Relaxed surfaces of TeAl2O6 (P-31m)

Miller indices refer to the conventional cell with roughly a = 4.8 Å, c = 4.2 Å. A slab's termination, or an adsorbate's site, needn't be the most stable one. Unless it was free, the lattice is the bulk crystal's, which may come from another functional.

A (10-12) slab (24 Al, 72 O and 12 Te atoms), relaxed in r2SCAN:
108
Lattice="9.2786 0 0 0 9.5321 0 0 0 25.6246" pbc="T T F"
O 1.854 6.062 6.765
O 6.443 5.071 7.002
Te 2.769 8.793 7.417
O 0.917 9.245 7.428
O 0.306 4.095 7.496
O 4.658 3.272 7.75
Al 8.003 4.796 7.754
O 4.76 8.049 7.883
Te 1.913 4.863 8.138
O 3.789 0.75 8.208
O 8.192 1.569 8.433
O 3.735 5.544 8.389
O 8.302 6.405 8.392
Al 5.407 4.704 8.476
Al 9.097 0.068 8.755
Al 5.464 9.434 8.81
O 2.361 3.14 8.89
O 7.206 8.737 8.927
O 7.067 3.904 9.025
O 2.521 7.789 9.034
Al 4.112 2.354 9.194
Al 4.207 7.077 9.365
O 5.807 1.558 9.492
O 5.851 6.298 9.522
O 1.177 5.612 9.726
O 1.008 0.834 9.856
Te 7.541 7.114 9.945
Te 7.547 2.363 9.994
O 4.576 3.939 10.234
O 0.023 8.085 10.158
O 9.271 3.239 10.327
O 4.647 8.702 10.29
Al 1.629 2.359 10.542
Al 1.704 7.187 10.595
O 3.347 1.56 10.762
O 3.385 6.347 10.892
O 8.011 0.766 11.008
O 8.054 5.557 10.973
Al 0.465 4.772 11.296
Al 0.519 0.054 11.389
O 2.138 3.948 11.475
O 2.161 8.716 11.513
O 6.799 3.176 11.6
O 6.829 7.928 11.566
Te 3.884 0.003 11.823
Te 3.885 4.736 11.818
O 0.909 6.411 12.139
O 5.606 0.816 12.169
O 0.936 1.623 12.234
O 5.611 5.562 12.182
Al 7.286 4.774 12.51
Al 7.273 9.524 12.506
O 4.366 3.157 12.835
O 8.966 3.987 12.805
O 4.377 7.928 12.819
O 8.977 8.758 12.789
Al 6.07 2.391 13.119
Al 6.057 7.141 13.115
O 3.128 0.76 13.391
O 7.732 6.353 13.442
O 7.737 1.567 13.456
O 3.155 5.504 13.485
Te 0.181 2.38 13.802
Te 0.179 7.179 13.807
O 6.545 8.739 14.025
O 1.904 3.199 14.111
O 6.514 3.987 14.059
O 1.926 7.967 14.15
Al 3.545 2.329 14.236
Al 3.6 7.143 14.328
O 5.332 1.617 14.617
O 0.68 5.569 14.733
O 5.289 6.358 14.652
O 0.717 0.823 14.863
Al 2.36 4.728 15.03
Al 2.436 0.024 15.083
O 8.696 3.213 15.335
O 4.072 8.676 15.297
O 8.767 7.976 15.391
O 4.041 3.83 15.467
Te 5.796 0.02 15.63
Te 5.802 4.801 15.68
O 3.057 1.549 15.769
O 2.888 6.303 15.899
O 7.536 0.825 16.132
O 7.492 5.618 16.103
Al 9.136 4.838 16.26
Al 9.231 0.029 16.431
O 1.544 4.126 16.59
O 6.277 8.011 16.6
O 6.137 3.178 16.697
O 1.703 8.775 16.735
Al 7.879 2.482 16.814
Al 4.246 2.315 16.87
Al 7.936 7.211 17.148
O 5.151 0.814 17.191
O 5.041 5.51 17.233
O 0.329 6.371 17.236
O 0.275 1.633 17.417
Te 2.152 7.052 17.487
O 8.583 3.866 17.741
Al 5.34 7.12 17.871
O 8.685 8.643 17.875
O 3.759 7.82 18.129
O 3.148 2.67 18.197
Te 1.296 3.122 18.207
O 6.9 6.844 18.622
O 2.21 5.853 18.86
